Relaxed structures: F-43m SiGe(110) on P21/c Ca3WO6(001)

3 cells of SiGe(110) on 2 of Ca3WO6(001), with [001] along [100]; the film is strained by −0.2% and −0.9% in the plane and +0.4% along its normal. The learned potential PET-MAD placed the film on the substrate, for up to three pairs of terminations. DFT then relaxed up to 6 Å on each side of the interface, with the rest of the substrate held and the rest of the film rigid, and the same atoms of each slab alone.

The interface (Ca30Ge36H6O60Si36W10), relaxed in r2SCAN+rVV10:
178
Lattice="5.5181 0 0 0 11.6228 0 0 0 57.6" pbc="T T F"
O 0.948 4.418 6.953
O 0.948 10.23 6.953
O 1.636 1.131 7.483
Ca 2.792 3.073 7.523
O 1.636 6.942 7.483
Ca 2.792 8.884 7.523
W 0.288 5.799 7.922
W 0.288 11.61 7.922
O 4.601 1.487 8.116
O 4.601 7.299 8.116
O 4.194 4.713 8.228
O 4.194 10.525 8.228
Ca 3.065 0.414 9.583
Ca 5.452 3.156 9.642
O 0.895 5.412 9.593
Ca 3.065 6.225 9.583
Ca 5.452 8.967 9.642
O 0.895 11.223 9.593
O 2.243 2.666 9.827
O 2.243 8.477 9.827
O 3.798 4.499 11.122
O 3.798 10.31 11.122
O 4.402 1.844 11.203
O 4.402 7.655 11.203
W 2.839 2.919 11.637
W 2.839 8.73 11.637
Ca 0.091 5.791 11.711
Ca 0.091 11.603 11.711
O 1.284 3.922 12.059
O 1.284 9.733 12.059
O 1.936 1.302 12.221
O 1.936 7.113 12.221
O 3.485 3.217 13.449
O 3.485 9.028 13.449
Ca 0.178 2.558 13.598
Ca 0.178 8.369 13.598
Ca 2.752 5.464 13.694
Ca 2.752 11.275 13.694
O 4.964 0.311 13.843
O 4.964 6.122 13.843
O 0.994 4.208 15.071
O 0.994 10.019 15.071
O 1.647 1.016 15.234
O 1.647 6.827 15.234
W 0.073 0 15.638
Ca 2.833 2.906 15.638
W 0.073 5.811 15.638
Ca 2.833 8.717 15.638
O 4.019 4.796 16.042
O 4.019 10.607 16.042
O 4.671 1.604 16.204
O 4.671 7.415 16.204
O 0.702 5.5 17.433
O 0.702 11.312 17.433
Ca 2.913 0.348 17.581
Ca 2.913 6.159 17.581
Ca 5.487 3.253 17.678
Ca 5.487 9.065 17.678
O 2.18 2.595 17.826
O 2.18 8.406 17.826
O 3.729 4.51 19.055
O 3.729 10.321 19.055
O 4.381 1.89 19.217
O 4.381 7.701 19.217
Ca 0.049 0 19.621
W 2.808 2.906 19.621
Ca 0.049 5.811 19.621
W 2.808 8.717 19.621
O 1.235 3.922 20.026
O 1.235 9.733 20.026
O 1.887 1.302 20.188
O 1.887 7.113 20.188
O 3.431 3.188 21.421
O 3.429 9.046 21.429
Ca 0.125 2.548 21.543
Ca 0.139 8.376 21.549
Ca 2.712 5.464 21.62
Ca 2.703 11.303 21.685
O 4.958 0.286 21.85
O 4.901 6.154 21.75
O 0.997 4.233 22.896
O 0.925 9.964 23.084
O 1.589 6.884 23.198
O 1.607 1.04 23.286
Ca 2.753 2.932 23.616
W 0.026 5.785 23.551
Ca 2.84 8.73 23.592
W 0.021 11.62 23.694
O 3.988 4.729 23.893
O 3.942 10.63 24.087
O 4.569 7.372 24.163
O 4.608 1.602 24.264
O 0.643 5.41 25.238
Ca 2.753 6.038 25.25
O 0.752 11.212 25.356
Ca 2.818 0.456 25.477
Ca 0.166 8.955 25.464
Ca 5.404 3.35 25.729
O 2.135 3.017 26.091
O 1.978 7.92 26.249
Si 2.646 3.41 27.675
Ge 3.924 5.495 27.747
Si 2.594 7.606 27.781
Ge 4.08 9.447 27.829
Ge 4.204 1.602 27.868
Si 2.936 11.35 28.489
Ge 1.169 3.575 29.64
Si 5.225 5.484 29.721
Ge 1.138 7.413 29.698
Si 5.317 1.647 29.946
Si 5.31 9.375 29.881
Ge 1.131 11.324 29.956
Si 2.486 3.598 31.711
Si 2.491 7.412 31.724
Ge 3.883 1.666 31.824
Ge 3.935 5.499 31.751
Ge 3.904 9.343 31.797
Si 2.578 11.309 31.86
Si 5.276 1.627 33.743
Ge 1.146 3.565 33.743
Si 5.276 5.502 33.743
Ge 1.146 7.439 33.743
Si 5.276 9.376 33.743
Ge 1.146 11.313 33.743
Ge 3.905 1.628 35.706
Si 2.517 3.565 35.706
Ge 3.905 5.502 35.706
Si 2.517 7.439 35.706
Ge 3.905 9.376 35.706
Si 2.517 11.313 35.706
Si 5.276 1.627 37.669
Ge 1.146 3.565 37.669
Si 5.276 5.502 37.669
Ge 1.146 7.439 37.669
Si 5.276 9.376 37.669
Ge 1.146 11.313 37.669
Ge 3.905 1.628 39.632
Si 2.517 3.565 39.632
Ge 3.905 5.502 39.632
Si 2.517 7.439 39.632
Ge 3.905 9.376 39.632
Si 2.517 11.313 39.632
Si 5.276 1.627 41.595
Ge 1.146 3.565 41.595
Si 5.276 5.502 41.595
Ge 1.146 7.439 41.595
Si 5.276 9.376 41.595
Ge 1.146 11.313 41.595
Ge 3.905 1.628 43.558
Si 2.517 3.565 43.558
Ge 3.905 5.502 43.558
Si 2.517 7.439 43.558
Ge 3.905 9.376 43.558
Si 2.517 11.313 43.558
Si 5.276 1.63 45.519
Ge 1.148 3.567 45.519
Si 5.276 5.505 45.519
Ge 1.148 7.441 45.519
Si 5.276 9.379 45.519
Ge 1.148 11.315 45.519
Ge 3.907 1.632 47.479
Si 2.519 3.57 47.481
Ge 3.907 5.506 47.479
Si 2.519 7.444 47.481
Ge 3.907 9.38 47.479
Si 2.519 11.318 47.481
Si 5.287 1.636 49.424
Ge 1.127 3.573 49.41
Si 5.287 5.511 49.424
Ge 1.127 7.448 49.41
Si 5.287 9.385 49.424
Ge 1.127 11.322 49.41
H 4.402 1.638 50.627
H 4.402 5.512 50.627
H 4.402 9.386 50.627
H 2.028 3.576 50.656
H 2.028 7.45 50.656
H 2.028 11.324 50.656

The strained slab of F-43m SiGe(110) alone (Ge36H6Si36), relaxed in r2SCAN+rVV10:
78
Lattice="5.5181 0 0 0 11.6228 0 0 0 38.4" pbc="T T F"
Ge 4.225 1.642 7.661
Ge 4.225 5.516 7.661
Ge 4.225 9.39 7.661
Si 3.05 3.579 8.437
Si 3.051 7.454 8.438
Si 3.051 11.328 8.437
Si 5.334 1.641 9.853
Ge 1.215 3.578 9.924
Si 5.334 5.515 9.852
Ge 1.215 7.452 9.925
Si 5.334 9.39 9.853
Ge 1.215 11.326 9.925
Ge 4.016 1.641 11.867
Si 2.617 3.578 11.893
Ge 4.016 5.515 11.867
Si 2.617 7.452 11.893
Ge 4.016 9.389 11.867
Si 2.617 11.326 11.893
Si 5.368 1.64 13.85
Ge 1.238 3.577 13.85
Si 5.368 5.514 13.85
Ge 1.238 7.451 13.85
Si 5.368 9.388 13.85
Ge 1.238 11.325 13.85
Ge 3.997 1.64 15.813
Si 2.609 3.577 15.813
Ge 3.997 5.514 15.813
Si 2.609 7.451 15.813
Ge 3.997 9.388 15.813
Si 2.609 11.325 15.813
Si 5.368 1.64 17.776
Ge 1.238 3.577 17.776
Si 5.368 5.514 17.776
Ge 1.238 7.451 17.776
Si 5.368 9.388 17.776
Ge 1.238 11.325 17.776
Ge 3.997 1.64 19.739
Si 2.609 3.577 19.739
Ge 3.997 5.514 19.739
Si 2.609 7.451 19.739
Ge 3.997 9.388 19.739
Si 2.609 11.325 19.739
Si 5.368 1.64 21.702
Ge 1.238 3.577 21.702
Si 5.368 5.514 21.702
Ge 1.238 7.451 21.702
Si 5.368 9.388 21.702
Ge 1.238 11.325 21.702
Ge 3.997 1.64 23.665
Si 2.609 3.577 23.665
Ge 3.997 5.514 23.665
Si 2.609 7.451 23.665
Ge 3.997 9.388 23.665
Si 2.609 11.325 23.665
Si 5.368 1.643 25.627
Ge 1.24 3.579 25.626
Si 5.368 5.517 25.627
Ge 1.24 7.453 25.626
Si 5.368 9.391 25.627
Ge 1.24 11.328 25.626
Ge 3.999 1.644 27.586
Si 2.611 3.582 27.588
Ge 3.999 5.518 27.586
Si 2.611 7.456 27.588
Ge 3.999 9.393 27.586
Si 2.611 11.331 27.588
Si 5.379 1.649 29.531
Ge 1.219 3.586 29.517
Si 5.379 5.523 29.531
Ge 1.219 7.46 29.517
Si 5.379 9.397 29.531
Ge 1.219 11.334 29.517
H 4.494 1.65 30.734
H 4.494 5.524 30.734
H 4.494 9.399 30.734
H 2.12 3.588 30.763
H 2.12 7.463 30.763
H 2.12 11.337 30.763

The interface (Ca30Ge36H6O60Si36W10), relaxed in r2SCAN+rVV10:
178
Lattice="5.5181 0 0 0 11.6228 0 0 0 57.6" pbc="T T F"
O 0.672 5.48 7.193
O 0.672 11.291 7.193
Ca 2.68 0.311 7.534
O 2.389 2.595 7.515
Ca 2.68 6.123 7.534
O 2.389 8.407 7.515
Ca 0.253 3.37 7.558
Ca 0.253 9.181 7.558
O 3.769 4.553 8.809
O 3.769 10.365 8.809
O 4.558 1.985 8.992
O 4.558 7.796 8.992
Ca 0.073 0.022 9.321
W 2.929 2.909 9.315
Ca 0.073 5.834 9.321
W 2.929 8.72 9.315
O 1.299 3.881 9.698
O 1.299 9.692 9.698
O 2.031 1.234 9.798
O 2.031 7.046 9.798
O 3.476 3.202 11.143
O 3.476 9.013 11.143
Ca 0.183 2.562 11.269
Ca 0.183 8.374 11.269
Ca 2.757 5.456 11.368
Ca 2.757 11.267 11.368
O 4.964 0.319 11.528
O 4.964 6.131 11.528
O 0.994 4.208 12.745
O 0.994 10.019 12.745
O 1.647 1.016 12.907
O 1.647 6.827 12.907
W 0.073 0 13.312
Ca 2.833 2.906 13.312
W 0.073 5.811 13.312
Ca 2.833 8.717 13.312
O 4.019 4.796 13.716
O 4.019 10.607 13.716
O 4.671 1.604 13.878
O 4.671 7.415 13.878
O 0.702 5.5 15.107
O 0.702 11.312 15.107
Ca 2.913 0.348 15.255
Ca 2.913 6.159 15.255
Ca 5.487 3.253 15.352
Ca 5.487 9.065 15.352
O 2.18 2.595 15.5
O 2.18 8.406 15.5
O 3.729 4.51 16.729
O 3.729 10.321 16.729
O 4.381 1.89 16.891
O 4.381 7.701 16.891
Ca 0.049 0 17.295
W 2.808 2.906 17.295
Ca 0.049 5.811 17.295
W 2.808 8.717 17.295
O 1.235 3.922 17.699
O 1.235 9.733 17.699
O 1.887 1.302 17.862
O 1.887 7.113 17.862
O 3.436 3.217 19.09
O 3.436 9.028 19.09
Ca 0.129 2.558 19.239
Ca 0.129 8.369 19.239
Ca 2.703 5.464 19.335
Ca 2.703 11.275 19.335
O 4.915 0.311 19.484
O 4.915 6.122 19.484
O 0.945 4.208 20.712
O 0.945 10.019 20.712
O 1.601 1.014 20.841
O 1.607 6.843 20.894
Ca 2.785 2.891 21.241
W 0.057 0.02 21.293
W 5.518 5.828 21.276
Ca 2.765 8.736 21.263
O 3.942 4.803 21.626
O 4.586 7.465 21.708
O 4.005 10.575 21.732
O 4.619 1.593 21.822
O 0.56 5.62 23.059
Ca 2.792 6.206 23.141
O 0.694 11.331 23.098
Ca 5.415 9.049 23.19
Ca 3.002 0.295 23.271
Ca 5.45 3.316 23.264
O 2.003 2.384 23.385
O 1.971 8.41 23.721
O 3.773 4.507 24.382
O 4.225 7.518 24.473
O 4.169 1.852 24.679
O 3.991 10.13 24.793
W 2.736 3.12 24.957
O 1.232 4.112 25.168
W 3.003 8.687 25.293
Ca 0.197 0.253 25.429
Ca 5.409 5.894 25.48
O 1.878 6.939 26.039
O 1.611 10.006 26.108
O 1.813 1.792 26.185
Ge 3.6 4.168 27.487
Si 2.437 6.331 27.538
Si 2.355 10.137 27.647
Ge 3.928 0.287 27.682
Ge 3.878 8.169 27.701
Si 2.408 2.082 27.756
Si 5.01 4.174 29.431
Ge 0.912 6.114 29.424
Ge 0.867 2.218 29.553
Ge 0.989 10.011 29.621
Si 5.057 0.266 29.707
Si 5.144 8.105 29.661
Si 2.288 2.279 31.5
Ge 3.719 4.194 31.475
Si 2.276 6.098 31.459
Ge 3.682 8.032 31.543
Ge 3.666 0.326 31.597
Si 2.348 9.99 31.561
Si 5.067 0.308 33.484
Ge 0.937 2.245 33.484
Si 5.067 4.182 33.484
Ge 0.937 6.119 33.484
Si 5.067 8.057 33.484
Ge 0.937 9.994 33.484
Ge 3.696 0.308 35.447
Si 2.308 2.245 35.447
Ge 3.696 4.182 35.447
Si 2.308 6.119 35.447
Ge 3.696 8.057 35.447
Si 2.308 9.994 35.447
Si 5.067 0.308 37.41
Ge 0.937 2.245 37.41
Si 5.067 4.182 37.41
Ge 0.937 6.119 37.41
Si 5.067 8.057 37.41
Ge 0.937 9.994 37.41
Ge 3.696 0.308 39.373
Si 2.308 2.245 39.373
Ge 3.696 4.182 39.373
Si 2.308 6.119 39.373
Ge 3.696 8.057 39.373
Si 2.308 9.994 39.373
Si 5.067 0.308 41.337
Ge 0.937 2.245 41.337
Si 5.067 4.182 41.337
Ge 0.937 6.119 41.337
Si 5.067 8.057 41.337
Ge 0.937 9.994 41.337
Ge 3.696 0.308 43.3
Si 2.308 2.245 43.3
Ge 3.696 4.182 43.3
Si 2.308 6.119 43.3
Ge 3.696 8.057 43.3
Si 2.308 9.994 43.3
Si 5.066 0.311 45.261
Ge 0.939 2.247 45.26
Si 5.066 4.185 45.261
Ge 0.939 6.122 45.26
Si 5.066 8.059 45.261
Ge 0.939 9.996 45.26
Ge 3.698 0.312 47.221
Si 2.31 2.25 47.222
Ge 3.698 4.187 47.221
Si 2.31 6.125 47.222
Ge 3.698 8.061 47.221
Si 2.31 9.999 47.222
Si 5.077 0.317 49.165
Ge 0.918 2.254 49.151
Si 5.077 4.191 49.165
Ge 0.918 6.128 49.151
Si 5.077 8.065 49.165
Ge 0.918 10.003 49.151
H 4.193 0.318 50.368
H 1.819 2.256 50.397
H 4.193 4.192 50.368
H 1.819 6.131 50.397
H 4.193 8.067 50.368
H 1.819 10.005 50.397
